Relaxed structures from a DFT study of BuOH adsorbed on amorphous SiO2 with 4.1 F per nm²

They can include metastable forms and reference structures, such as a clean host or a free molecule. Learned potentials proposed many of the starting structures, and made any amorphous part.

A slab (C4F6H16O55Si29), relaxed in r2SCAN+rVV10 with the first 34 atoms held:
110
Lattice="12.0481 0 0 -0.1842 12.0409 0 0 0 31" pbc="T T F"
H 6.495 8.504 5
H 1.397 2.37 5.221
H 5.891 4.253 5.189
H 11.44 11.547 5.236
O 0.269 11.591 5.618
O 0.771 2.226 5.933
O 8.161 3.645 6.092
H 10.633 4.226 6.212
Si 6.606 3.958 6.436
Si 6.571 8.685 6.449
Si 0.771 0.764 6.654
O 7.192 10.182 6.744
H 2.94 4.14 6.884
Si 9.444 3.98 7.027
O 5.941 2.668 7.147
O 7.549 7.546 7.092
O 5.076 8.57 7.086
O 2.237 0.405 7.21
O 6.488 5.182 7.481
O 9.145 0.083 7.704
O 11.695 0.874 7.784
O 9.067 5.368 7.81
O 3.884 10.753 7.875
O 9.703 2.679 7.951
Si 7.654 6.183 7.968
Si 7.948 10.878 8
Si 3.326 0.06 8.346
Si 10.2 1.178 8.301
Si 4.285 9.267 8.312
O 8.806 9.659 8.647
O 2.967 8.441 8.835
O 6.863 11.426 9.101
O 5.329 9.28 9.562
O 2.308 11.819 9.685
Si 3.004 4.302 8.325
O 3.024 5.898 8.454
O 4.477 1.158 8.655
Si 5.353 2.516 8.658
O 4.366 3.738 8.991
O 1.774 3.623 9.127
O 7.316 6.458 9.52
Si 2.851 7.021 9.569
O 6.536 2.631 9.774
O 10.348 1.107 9.905
Si 9.188 9.488 10.222
O 1.403 6.791 10.269
O 10.664 10.042 10.496
O 11.744 3.283 10.579
O 4.131 7.03 10.58
Si 1.318 3.32 10.659
O 9.013 7.972 10.741
Si 7.101 11.498 10.707
O 9.045 3.19 10.757
Si 10.46 2.376 10.916
Si 4.974 8.391 10.918
Si 7.608 2.453 10.969
Si 7.672 7.086 10.957
Si 2.014 0.304 11.139
O 7.949 0.877 11.054
O 2.006 1.931 11.14
O 8.152 10.358 11.1
O 0.324 11.835 11.364
O 6.41 7.95 11.52
O 1.744 4.585 11.613
Si 1.194 6.114 11.735
O 5.85 11.353 11.73
Si 11.414 10.629 11.802
O 4.005 9.247 11.88
O 7.996 5.93 12.032
O 2.767 11.607 12.24
O 0.216 9.367 12.348
O 10.695 1.838 12.412
O 11.732 6.077 12.356
O 7.078 2.823 12.461
O 1.925 7.207 12.702
O 10.353 11.264 12.876
Si 3.359 10.276 12.952
H 4.282 5.404 13.292
Si 10.221 0.711 13.448
H 3.896 2.855 13.425
Si 1.133 8.486 13.351
Si 5.891 11.381 13.371
Si 8.556 5.676 13.509
F 9.186 4.231 13.575
O 8.699 1.054 13.837
Si 7.339 1.93 13.801
O 6.157 0.843 13.924
Si 11.319 6.477 13.89
O 9.724 6.707 13.923
O 2.267 9.503 13.877
F 7.123 10.535 13.862
O 4.545 10.731 13.942
O 1.574 1.825 14.011
H 2.14 4.459 14.242
C 4.073 5.437 14.366
O 0.08 7.798 14.386
H 0.804 1.583 14.533
C 3.648 2.954 14.49
F 7.399 5.776 14.552
H 3.692 6.434 14.597
H 3.235 0.866 14.803
F 11.058 0.861 14.781
C 3.092 4.345 14.767
C 2.715 1.829 14.878
H 5.022 5.312 14.889
F 11.686 5.289 14.852
H 4.584 2.823 15.044
F 7.267 2.88 15.042
H 2.862 4.429 15.836
H 2.394 1.955 15.919

A slab (C4F6H16O55Si29), relaxed in r2SCAN+rVV10 with the first 34 atoms held:
110
Lattice="12.0481 0 0 -0.1842 12.0409 0 0 0 31" pbc="T T F"
H 6.495 8.504 5
H 1.397 2.37 5.221
H 5.891 4.253 5.189
H 11.44 11.547 5.236
O 0.269 11.591 5.618
O 0.771 2.226 5.933
O 8.161 3.645 6.092
H 10.633 4.226 6.212
Si 6.606 3.958 6.436
Si 6.571 8.685 6.449
Si 0.771 0.764 6.654
O 7.192 10.182 6.744
H 2.94 4.14 6.884
Si 9.444 3.98 7.027
O 5.941 2.668 7.147
O 7.549 7.546 7.092
O 5.076 8.57 7.086
O 2.237 0.405 7.21
O 6.488 5.182 7.481
O 9.145 0.083 7.704
O 11.695 0.874 7.784
O 9.067 5.368 7.81
O 3.884 10.753 7.875
O 9.703 2.679 7.951
Si 7.654 6.183 7.968
Si 7.948 10.878 8
Si 3.326 0.06 8.346
Si 10.2 1.178 8.301
Si 4.285 9.267 8.312
O 8.806 9.659 8.647
O 2.967 8.441 8.835
O 6.863 11.426 9.101
O 5.329 9.28 9.562
O 2.308 11.819 9.685
Si 3.012 4.295 8.329
O 3.009 5.888 8.484
O 4.471 1.163 8.659
Si 5.359 2.514 8.66
O 4.38 3.745 8.989
O 1.798 3.578 9.13
O 7.313 6.452 9.521
Si 2.848 7.029 9.584
O 6.534 2.622 9.784
O 10.34 1.096 9.903
Si 9.185 9.476 10.22
O 1.392 6.811 10.277
O 11.726 3.279 10.535
O 10.666 10.018 10.494
Si 1.295 3.307 10.648
O 4.117 7.044 10.608
O 9.013 7.96 10.735
Si 7.105 11.492 10.709
O 9.04 3.184 10.759
Si 10.451 2.368 10.908
Si 4.971 8.408 10.931
Si 7.606 2.445 10.981
Si 7.661 7.09 10.957
Si 2 0.288 11.135
O 7.952 0.871 11.059
O 8.158 10.355 11.098
O 1.954 1.923 11.207
O 0.313 11.816 11.341
O 6.421 7.986 11.499
O 1.693 4.581 11.603
Si 1.157 6.115 11.726
O 5.855 11.348 11.734
O 3.971 9.294 11.837
Si 11.409 10.611 11.797
O 7.968 5.939 12.042
O 11.697 6.107 12.341
O 0.228 9.357 12.339
O 2.728 11.621 12.273
O 10.726 1.838 12.398
O 7.091 2.811 12.477
O 1.915 7.177 12.72
O 10.363 11.261 12.871
Si 3.354 10.282 12.96
H 3.837 6.84 13.297
Si 1.13 8.482 13.357
Si 5.901 11.37 13.377
Si 10.271 0.716 13.456
H 3.386 4.686 13.484
Si 8.531 5.686 13.516
F 9.185 4.25 13.567
O 8.748 1.062 13.85
Si 7.376 1.917 13.816
O 4.66 7.006 13.769
O 6.195 0.828 13.936
Si 11.29 6.493 13.883
O 9.699 6.727 13.924
O 2.272 9.487 13.881
F 7.123 10.511 13.863
O 4.541 10.744 13.939
H 2.238 2.598 14.191
O 0.067 7.801 14.386
H 3.97 2.493 14.525
C 3.192 4.519 14.547
F 7.397 5.764 14.583
F 11.152 0.864 14.747
C 3.05 3.022 14.787
H 2.242 5.018 14.781
F 11.669 5.291 14.823
F 7.294 2.869 15.055
H 5.263 4.682 15.101
C 4.428 6.657 15.136
C 4.312 5.157 15.356
H 3.519 7.161 15.499
H 5.274 7.061 15.694
H 2.835 2.809 15.837
H 4.147 4.981 16.425

A slab (C4F6H16O55Si29), relaxed in r2SCAN+rVV10 with the first 34 atoms held:
110
Lattice="12.0481 0 0 -0.1842 12.0409 0 0 0 31" pbc="T T F"
H 6.495 8.504 5
H 1.397 2.37 5.221
H 5.891 4.253 5.189
H 11.44 11.547 5.236
O 0.269 11.591 5.618
O 0.771 2.226 5.933
O 8.161 3.645 6.092
H 10.633 4.226 6.212
Si 6.606 3.958 6.436
Si 6.571 8.685 6.449
Si 0.771 0.764 6.654
O 7.192 10.182 6.744
H 2.94 4.14 6.884
Si 9.444 3.98 7.027
O 5.941 2.668 7.147
O 7.549 7.546 7.092
O 5.076 8.57 7.086
O 2.237 0.405 7.21
O 6.488 5.182 7.481
O 9.145 0.083 7.704
O 11.695 0.874 7.784
O 9.067 5.368 7.81
O 3.884 10.753 7.875
O 9.703 2.679 7.951
Si 7.654 6.183 7.968
Si 7.948 10.878 8
Si 3.326 0.06 8.346
Si 10.2 1.178 8.301
Si 4.285 9.267 8.312
O 8.806 9.659 8.647
O 2.967 8.441 8.835
O 6.863 11.426 9.101
O 5.329 9.28 9.562
O 2.308 11.819 9.685
Si 3.019 4.303 8.326
O 3.038 5.897 8.464
O 4.472 1.161 8.658
Si 5.359 2.513 8.66
O 4.38 3.741 8.991
O 1.798 3.61 9.136
O 7.308 6.455 9.52
Si 2.854 7.025 9.575
O 6.536 2.619 9.782
O 10.345 1.106 9.903
Si 9.182 9.483 10.221
O 1.397 6.781 10.256
O 11.727 3.299 10.532
O 10.658 10.031 10.495
O 4.118 7.044 10.602
Si 1.297 3.324 10.651
O 9.009 7.966 10.736
Si 7.103 11.498 10.709
O 9.04 3.193 10.758
Si 10.456 2.382 10.904
Si 4.956 8.411 10.936
Si 7.609 2.445 10.978
Si 7.656 7.098 10.95
Si 1.996 0.295 11.131
O 7.962 0.872 11.058
O 8.148 10.352 11.1
O 1.948 1.929 11.188
O 0.307 11.826 11.338
O 6.409 7.979 11.513
O 1.704 4.58 11.626
Si 1.171 6.121 11.724
O 5.853 11.366 11.732
O 3.963 9.325 11.816
Si 11.401 10.626 11.799
O 7.969 5.947 12.039
O 11.706 6.1 12.338
O 0.208 9.369 12.347
O 2.721 11.637 12.274
O 10.729 1.859 12.397
O 7.091 2.812 12.473
O 1.91 7.205 12.692
O 10.354 11.282 12.868
Si 3.349 10.293 12.957
H 3.905 5.233 13.14
H 3.116 2.752 13.343
Si 1.133 8.492 13.346
Si 5.897 11.374 13.374
Si 10.279 0.738 13.457
Si 8.543 5.711 13.511
F 9.147 4.26 13.611
Si 7.378 1.929 13.817
O 6.217 0.824 13.946
O 8.762 1.095 13.867
Si 11.309 6.496 13.878
O 9.715 6.737 13.917
O 2.262 9.507 13.875
F 7.11 10.493 13.851
O 4.531 10.768 13.935
H 5.808 7.312 14.028
O 4.867 7.499 13.98
H 5.175 4.709 14.237
C 4.172 5.148 14.2
C 3.248 2.797 14.425
O 0.08 7.803 14.385
F 7.38 5.866 14.555
F 11.172 0.88 14.74
H 4.215 2.346 14.658
H 2.169 4.628 14.783
F 11.669 5.293 14.823
C 4.203 6.54 14.806
H 2.474 2.178 14.884
C 3.183 4.236 14.917
H 3.186 6.916 14.936
F 7.266 2.894 15.046
H 4.665 6.513 15.801
H 3.376 4.263 15.995

The free adsorbate (C4H10O), relaxed in r2SCAN+rVV10:
15
C4H10O
C -1.295 -1.611 0.61
C -0.161 -0.962 -0.173
C -0.032 0.531 0.107
C 1.097 1.175 -0.676
O 1.197 2.579 -0.462
H -2.253 -1.149 0.365
H -1.373 -2.677 0.395
H -1.141 -1.498 1.686
H -0.323 -1.113 -1.246
H 0.784 -1.46 0.066
H -0.969 1.042 -0.139
H 0.138 0.686 1.181
H 2.049 0.678 -0.441
H 0.927 1.057 -1.748
H 1.354 2.722 0.475
